Relaxed surfaces of Sc2O2IBr (C2/m)

Miller indices refer to the conventional cell with roughly a = 19.9 Å, b = 3.9 Å, c = 7.2 Å, beta = 93.4°. A slab's termination, or an adsorbate's site, needn't be the most stable one. Unless it was free, the lattice is the bulk crystal's, which may come from another functional.

A (100) slab (4 Br, 4 I, 8 O and 8 Sc atoms), relaxed in r2SCAN+rVV10:
24
Lattice="3.7871 0 0 0 7.0344 0 0 0 29.9129" pbc="T T F"
Br 0 5.903 7.303
I 1.894 2.419 7.41
Sc 0 0.648 9.3
Sc 0 4.177 9.341
O 1.894 0.624 10.174
O 1.894 4.198 10.205
O 0 2.384 10.414
O 0 5.96 10.446
Sc 1.894 2.407 11.279
Sc 1.894 5.934 11.319
I 0 4.169 13.201
Br 1.894 0.678 13.319
Br 1.894 5.413 16.594
I 0 1.921 16.712
Sc 1.894 0.157 18.594
Sc 1.894 3.684 18.634
O 0 0.131 19.467
O 0 3.707 19.499
O 1.894 1.893 19.708
O 1.894 5.467 19.739
Sc 0 1.914 20.572
Sc 0 5.443 20.613
I 1.894 3.672 22.503
Br 0 0.188 22.61

A (100) slab (6 Br, 6 I, 12 O and 12 Sc atoms), relaxed in r2SCAN+rVV10 with the first 12 atoms held:
36
Lattice="3.7871 0 0 0 7.0344 0 0 0 38.9668" pbc="T T F"
Br 1.894 5.423 16.504
I 0 1.935 16.624
Sc 1.894 0.167 18.489
Sc 1.894 3.693 18.529
O 0 0.141 19.348
O 0 3.717 19.377
O 1.894 1.902 19.59
O 1.894 5.478 19.619
Sc 0 1.926 20.438
Sc 0 5.452 20.478
I 1.894 3.684 22.343
Br 0 0.196 22.463
Br 0 5.909 7.215
I 1.894 2.426 7.322
Sc 0 0.654 9.213
Sc 0 4.182 9.252
O 1.894 0.63 10.085
O 1.894 4.204 10.115
O 0 2.391 10.328
O 0 5.965 10.359
Sc 1.894 2.414 11.192
Sc 1.894 5.94 11.231
I 0 4.172 13.119
Br 1.894 0.683 13.232
Br 0 4.936 25.734
I 1.894 1.447 25.848
Sc 0 6.714 27.736
Sc 0 3.205 27.775
O 1.894 3.228 28.639
O 1.894 6.688 28.608
O 0 1.415 28.852
O 0 4.988 28.881
Sc 1.894 1.437 29.715
Sc 1.894 4.964 29.754
I 0 3.193 31.645
Br 1.894 6.744 31.752
